Relaxed structures: La2SbSe

One point defect at a time was put into La2SbSe: Se vacancy; La vacancy (next to 2 Sb and 4 Se); La vacancy (next to 4 Sb and 2 Se). The perfect cell has 32 atoms. Its lattice was held, and the atoms relaxed.

La2SbSe (P4/mmm), relaxed in optB88-vdW (SIESTA):
{"group": "P4/mmm", "cell": {"a": 4.493, "c": 6.34}, "sites": [["La", "1a", 0, 0, 0], ["La", "1d", 0.5, 0.5, 0.5], ["Sb", "1b", 0, 0, 0.5], ["Se", "1c", 0.5, 0.5, 0]]}

A neutral Se vacancy in La2SbSe (P4/mmm), 32-atom cell, relaxed in r2SCAN (VASP):
{"group": "I4/mmm", "cell": {"a": 12.705, "c": 12.674}, "sites": [["La", "4d", 0, 0.5, 0.25], ["La", "4e", 0, 0, 0.2578], ["La", "8f", 0.25, 0.25, 0.25], ["La", "8i", 0, 0.2582, 0], ["La", "8j", 0, 0.2511, 0.5], ["Sb", "16n", 0, 0.2493, 0.2492], ["Se", "2b", 0, 0, 0.5], ["Se", "4c", 0, 0.5, 0], ["Se", "8h", 0.25, 0.25, 0]]}

A neutral Se vacancy in La2SbSe (P4/mmm), 32-atom cell, relaxed in PBEsol (VASP):
{"group": "I4/mmm", "cell": {"a": 12.517, "c": 12.494}, "sites": [["La", "4d", 0, 0.5, 0.25], ["La", "4e", 0, 0, 0.2592], ["La", "8f", 0.25, 0.25, 0.25], ["La", "8i", 0, 0.2593, 0], ["La", "8j", 0, 0.2512, 0.5], ["Sb", "16n", 0, 0.2492, 0.2491], ["Se", "2b", 0, 0, 0.5], ["Se", "4c", 0, 0.5, 0], ["Se", "8h", 0.2498, 0.2498, 0]]}

A neutral La vacancy (next to 2 Sb and 4 Se) in La2SbSe (P4/mmm), 32-atom cell, relaxed in r2SCAN (VASP):
{"group": "I4/mmm", "cell": {"a": 12.705, "c": 12.674}, "sites": [["La", "2b", 0, 0, 0.5], ["La", "4c", 0, 0.5, 0], ["La", "8h", 0.2476, 0.2476, 0], ["La", "16n", 0, 0.2481, 0.2472], ["Sb", "4d", 0, 0.5, 0.25], ["Sb", "4e", 0, 0, 0.2468], ["Sb", "8f", 0.25, 0.25, 0.25], ["Se", "8i", 0, 0.2598, 0], ["Se", "8j", 0, 0.25, 0.5]]}

A neutral La vacancy (next to 2 Sb and 4 Se) in La2SbSe (P4/mmm), 32-atom cell, relaxed in PBEsol (VASP):
{"group": "I4/mmm", "cell": {"a": 12.517, "c": 12.494}, "sites": [["La", "2b", 0, 0, 0.5], ["La", "4c", 0, 0.5, 0], ["La", "8h", 0.2479, 0.2479, 0], ["La", "16n", 0, 0.2485, 0.2475], ["Sb", "4d", 0, 0.5, 0.25], ["Sb", "4e", 0, 0, 0.2451], ["Sb", "8f", 0.25, 0.25, 0.25], ["Se", "8i", 0, 0.2581, 0], ["Se", "8j", 0, 0.2501, 0.5]]}

A neutral La vacancy (next to 4 Sb and 2 Se) in La2SbSe (P4/mmm), 32-atom cell, relaxed in r2SCAN (VASP):
{"group": "I4/mmm", "cell": {"a": 12.705, "c": 12.674}, "sites": [["La", "2b", 0, 0, 0.5], ["La", "4c", 0, 0.5, 0], ["La", "8h", 0.248, 0.248, 0], ["La", "16n", 0, 0.2467, 0.2479], ["Sb", "8i", 0, 0.2453, 0], ["Sb", "8j", 0, 0.2503, 0.5], ["Se", "4d", 0, 0.5, 0.25], ["Se", "4e", 0, 0, 0.2577], ["Se", "8f", 0.25, 0.25, 0.25]]}

A neutral La vacancy (next to 4 Sb and 2 Se) in La2SbSe (P4/mmm), 32-atom cell, relaxed in PBEsol (VASP):
{"group": "I4/mmm", "cell": {"a": 12.517, "c": 12.494}, "sites": [["La", "2b", 0, 0, 0.5], ["La", "4c", 0, 0.5, 0], ["La", "8h", 0.2483, 0.2483, 0], ["La", "16n", 0, 0.2472, 0.2483], ["Sb", "8i", 0, 0.2428, 0], ["Sb", "8j", 0, 0.2502, 0.5], ["Se", "4d", 0, 0.5, 0.25], ["Se", "4e", 0, 0, 0.2562], ["Se", "8f", 0.25, 0.25, 0.25]]}

A neutral La vacancy (next to 4 Sb and 2 Se) in La2SbSe (P4/mmm), 32-atom cell, relaxed in optB88-vdW (SIESTA):
{"group": "I4/mmm", "cell": {"a": 12.709, "c": 12.681}, "sites": [["La", "2b", 0, 0, 0.5], ["La", "4c", 0, 0.5, 0], ["La", "8h", 0.2483, 0.2483, 0], ["La", "16n", 0, 0.2471, 0.248], ["Sb", "8i", 0, 0.2431, 0], ["Sb", "8j", 0, 0.2503, 0.5], ["Se", "4d", 0, 0.5, 0.25], ["Se", "4e", 0, 0, 0.2555], ["Se", "8f", 0.25, 0.25, 0.25]]}
